Relaxed surfaces of AlRu2O6 (P42/mnm)

Miller indices refer to the conventional cell with roughly a = 4.5 Å, c = 8.9 Å. A slab's termination, or an adsorbate's site, needn't be the most stable one. Unless it was free, the lattice is the bulk crystal's, which may come from another functional.

A (210) slab (12 Al, 72 O and 24 Ru atoms, net moment 1.5 μB), relaxed in r2SCAN with the first 48 atoms held:
108
Lattice="8.7646 0 0 0 10.1182 0 0 0 27.2496" pbc="T T F"
O 4.382 2.773 11.257
O 1.422 2.871 11.29
O 7.343 2.871 11.29
O 0 7.508 11.419
O 2.96 7.475 11.518
O 5.804 7.475 11.518
Al 0 4.047 11.682
Ru 2.946 4.047 11.682
Ru 5.818 4.047 11.682
O 2.96 0.62 11.846
O 5.804 0.62 11.846
O 0 0.587 11.945
O 1.422 5.223 12.074
O 7.343 5.223 12.074
O 4.382 5.322 12.107
Ru 1.436 7.083 12.694
Al 4.382 7.083 12.694
Ru 7.329 7.083 12.694
O 4.382 8.843 13.281
O 1.422 8.942 13.314
O 7.343 8.942 13.314
O 0 3.46 13.443
O 2.96 3.427 13.542
O 5.804 3.427 13.542
Al 0 0 13.706
Ru 2.946 0 13.706
Ru 5.818 0 13.706
O 2.96 6.691 13.87
O 5.804 6.691 13.87
O 0 6.658 13.969
O 1.422 1.176 14.098
O 7.343 1.176 14.098
O 4.382 1.275 14.131
Ru 1.436 3.035 14.718
Al 4.382 3.035 14.718
Ru 7.329 3.035 14.718
O 4.382 4.796 15.305
O 1.422 4.895 15.337
O 7.343 4.895 15.337
O 0 9.531 15.467
O 2.96 9.498 15.565
O 5.804 9.498 15.565
Al 0 6.071 15.729
Ru 2.946 6.071 15.729
Ru 5.818 6.071 15.729
O 2.96 2.643 15.894
O 5.804 2.643 15.894
O 0 2.611 15.992
O 4.382 0.963 7.1
O 1.426 1.071 7.059
O 7.338 1.071 7.059
O 0 5.511 7.442
O 2.919 5.48 7.506
O 5.846 5.48 7.506
Al 0 2.048 7.747
Ru 2.877 1.994 7.688
Ru 5.887 1.994 7.688
O 1.39 3.282 7.94
O 7.374 3.282 7.94
O 4.382 3.3 7.969
Ru 1.484 5.14 8.566
Al 4.382 5.084 8.595
Ru 7.28 5.14 8.566
O 4.382 6.965 9.103
O 1.39 7.051 9.127
O 7.375 7.051 9.127
O 0 1.431 9.42
O 2.958 1.43 9.489
O 5.807 1.43 9.489
O 2.975 4.704 9.848
O 5.789 4.704 9.848
Al 0 8.094 9.752
Ru 2.917 8.087 9.766
Ru 5.848 8.087 9.766
O 0 4.703 9.887
O 1.386 9.321 9.933
O 7.379 9.321 9.933
O 4.382 9.393 9.935
Ru 1.455 1.033 10.677
Al 4.382 1.002 10.702
Ru 7.31 1.033 10.677
O 1.428 7.216 16.119
O 7.337 7.216 16.119
O 4.382 7.345 16.148
Ru 1.483 9.048 16.801
Ru 7.282 9.048 16.801
Al 4.382 9.092 16.799
O 4.382 0.747 17.508
O 1.378 0.806 17.514
O 7.387 0.806 17.514
Al 0 1.994 17.643
Ru 2.898 2.023 17.645
Ru 5.867 2.023 17.645
O 3.018 5.422 17.554
O 5.747 5.422 17.554
O 0 5.455 17.555
O 0 8.651 17.924
O 2.906 8.691 17.884
O 5.859 8.691 17.884
O 1.383 3.072 18.341
O 7.381 3.072 18.341
O 4.382 3.103 18.373
Al 4.382 4.895 18.717
Ru 1.496 4.939 18.806
Ru 7.269 4.939 18.806
O 2.956 4.937 19.898
O 5.809 4.937 19.898
O 0 4.774 19.956

A (211) slab (12 Al, 72 O and 24 Ru atoms, net moment 2.2 μB), relaxed in r2SCAN:
108
Lattice="10.1182 0 0 -4.0473 8.9952 0 0 0 27.2105" pbc="T T F"
O 2.335 4.59 6.783
O 5.253 6.444 7.198
O 8.151 0.251 7.494
O 1.026 2.087 7.821
O 5.413 3.733 7.841
Ru 5.19 8.1 7.965
Ru 1.988 3.648 8.09
O 5.498 0.861 8.451
O -3.107 8.431 8.476
O 3.252 2.311 8.615
Al 5.306 5.352 8.663
Al 2.029 0.929 8.795
O 7.06 5.5 9.083
Ru 5.143 2.55 9.21
O 1.427 7.017 9.187
O -0.797 8.622 9.214
O 4.724 6.96 9.466
Ru -2.006 7.109 9.477
O 7.025 2.594 9.845
O 1.411 4.217 9.787
O -0.73 5.692 9.911
Ru 1.078 8.665 9.888
Ru 8.102 4.208 10.137
O 4.665 4.323 10.076
O 1.452 1.318 10.437
O 2.961 8.888 10.49
O -0.814 2.752 10.645
Al 1.001 5.906 10.625
O 4.681 1.414 10.823
Al 8.046 1.386 10.823
O 9.296 0.077 11.241
O 2.777 5.989 11.192
O -2.629 7.458 11.186
Ru 1.023 3.024 11.328
Ru 4.077 7.471 11.269
O 0.583 7.527 11.468
O 7.493 4.72 11.804
O 2.887 3.129 11.905
Ru 4.066 4.688 11.909
Ru 1.013 0.211 12
O 5.356 6.169 12.019
O 0.582 4.77 12.086
O 7.497 1.789 12.449
Al 4.092 1.808 12.547
O 2.87 0.356 12.579
O 5.247 3.307 12.635
Al 7.055 6.359 12.716
O 0.561 1.893 12.887
O 3.463 7.853 13.067
O -1.291 6.457 13.212
O 5.24 0.501 13.301
Ru 7.079 3.519 13.28
Ru 0.003 7.945 13.278
O -3.466 7.99 13.477
O 3.466 5.102 13.734
Ru 7.087 0.579 13.93
O -1.193 3.596 13.909
Ru -0.003 5.147 13.933
O 1.291 6.635 13.999
O 6.655 5.239 14.143
O 3.486 2.205 14.324
Al 3.063 6.733 14.494
O 8.918 0.791 14.576
O 1.177 3.742 14.632
Al -0.045 2.29 14.663
O 6.669 2.309 14.761
O -0.582 8.323 15.125
Ru 3.035 3.886 15.211
O 4.762 6.923 15.192
O 1.16 0.969 15.305
Ru 6.053 8.405 15.301
O 2.626 8.372 15.406
O -0.583 5.566 15.742
Ru 3.024 1.073 15.883
Ru 6.042 5.621 15.941
O 4.87 4.02 15.969
O 2.629 5.634 16.025
O -2.777 7.103 16.018
O -0.634 2.683 16.388
Al 6.12 2.711 16.388
O 4.861 1.345 16.566
Al -1.001 7.186 16.585
O 7.157 4.204 16.721
O 2.596 2.779 16.773
O 5.454 8.769 17.134
Ru 2.016 8.885 17.073
Ru -1.078 4.427 17.322
O 0.73 7.4 17.3
O 7.14 1.504 17.366
O -1.411 8.876 17.423
Ru 2.006 5.983 17.734
O 5.395 6.132 17.744
Ru 9.023 1.548 18
O 0.797 4.471 17.996
O -1.427 6.076 18.024
O 3.058 7.593 18.127
Al 2.018 3.168 18.415
Al 4.812 7.74 18.547
O 0.795 1.787 18.596
O 3.107 4.661 18.735
O -1.451 3.236 18.76
Ru 2.06 0.449 19.12
Ru 4.928 4.993 19.246
O 8.752 0.365 19.37
O 3.021 2.011 19.389
O 6.014 3.846 19.717
O 4.866 6.648 20.013
O -2.335 8.502 20.427
